Relaxed surfaces of Ni8Pt3PdIr4O32 (Pmm2)

Miller indices refer to the conventional cell with roughly a = 6.2 Å, b = 6.4 Å, c = 12.2 Å. A slab's termination, or an adsorbate's site, needn't be the most stable one. Unless it was free, the lattice is the bulk crystal's, which may come from another functional.

A (010) slab (8 Ir, 16 Ni, 64 O, 2 Pd and 6 Pt atoms, net moment 2.2 μB), relaxed in r2SCAN with the first 40 atoms held:
96
Lattice="6.204 0 0 0 12.1916 0 0 0 26.4983" pbc="T T F"
O 1.191 0.005 11.646
Pt 3.102 0.002 11.646
O 5.013 0.005 11.646
Ni 0 1.524 11.646
Ir 3.102 3.049 11.646
O 1.234 3.051 11.646
O 4.97 3.051 11.646
Ni 0 4.574 11.646
O 1.192 6.09 11.646
Pt 3.102 6.094 11.646
O 5.012 6.09 11.646
Ni 0 7.613 11.646
O 1.238 9.141 11.646
Ir 3.102 9.142 11.646
O 4.966 9.141 11.646
Ni 0 10.674 11.646
O 3.102 1.548 12.894
O 3.102 4.552 12.898
O 3.102 7.633 12.889
O 3.102 10.648 12.883
O 0 1.535 13.624
O 0 4.576 13.633
O 0 7.611 13.613
O 0 10.659 13.6
Ni 3.102 1.512 14.867
Ir 0 3.042 14.867
O 1.857 3.047 14.867
O 4.347 3.047 14.867
Ni 3.102 4.575 14.867
Ir 0 6.125 14.867
O 1.862 6.111 14.867
O 4.342 6.111 14.867
Ni 3.102 7.637 14.867
Pd 0 9.15 14.867
O 1.941 9.154 14.867
O 4.263 9.154 14.867
Ni 3.102 10.654 14.867
Pt 0 12.165 14.867
O 1.918 12.165 14.867
O 4.286 12.165 14.867
O 0 1.548 7.183
O 0 4.583 7.207
O 0 7.578 7.179
O 0 10.673 7.166
O 1.975 9.146 8.221
O 4.229 9.146 8.221
O 1.947 12.177 8.287
O 4.257 12.177 8.287
Ir 0 3.036 8.391
O 1.894 3.04 8.361
O 4.31 3.04 8.361
Ir 0 6.129 8.397
O 1.898 6.121 8.388
O 4.306 6.121 8.388
Pd 0 9.144 8.404
Pt 0 12.162 8.401
Ni 3.102 1.503 8.5
Ni 3.102 4.581 8.5
Ni 3.102 7.662 8.493
Ni 3.102 10.651 8.473
O 0 1.529 9.639
O 0 4.57 9.624
O 0 7.612 9.659
O 0 10.66 9.676
O 3.102 1.545 10.409
O 3.102 4.553 10.409
O 3.102 7.637 10.407
O 3.102 10.649 10.399
O 0 1.528 16.108
O 0 4.577 16.093
O 0 7.613 16.105
O 0 10.663 16.127
O 3.102 1.544 16.874
O 3.102 4.544 16.876
O 3.102 7.64 16.885
O 3.102 10.649 16.89
Ni 0 1.505 18.018
Ni 0 4.574 18.01
Ni 0 7.619 18.009
Ni 0 10.687 18.022
Pt 3.102 0 18.123
O 1.202 3.042 18.141
Ir 3.102 3.043 18.124
O 5.002 3.042 18.141
Pt 3.102 6.097 18.135
O 1.202 9.149 18.144
Ir 3.102 9.148 18.129
O 5.002 9.149 18.144
O 1.159 6.097 18.167
O 5.045 6.097 18.167
O 1.15 0.001 18.284
O 5.054 0.001 18.284
O 3.102 1.571 19.338
O 3.102 4.531 19.341
O 3.102 7.658 19.346
O 3.102 10.629 19.344
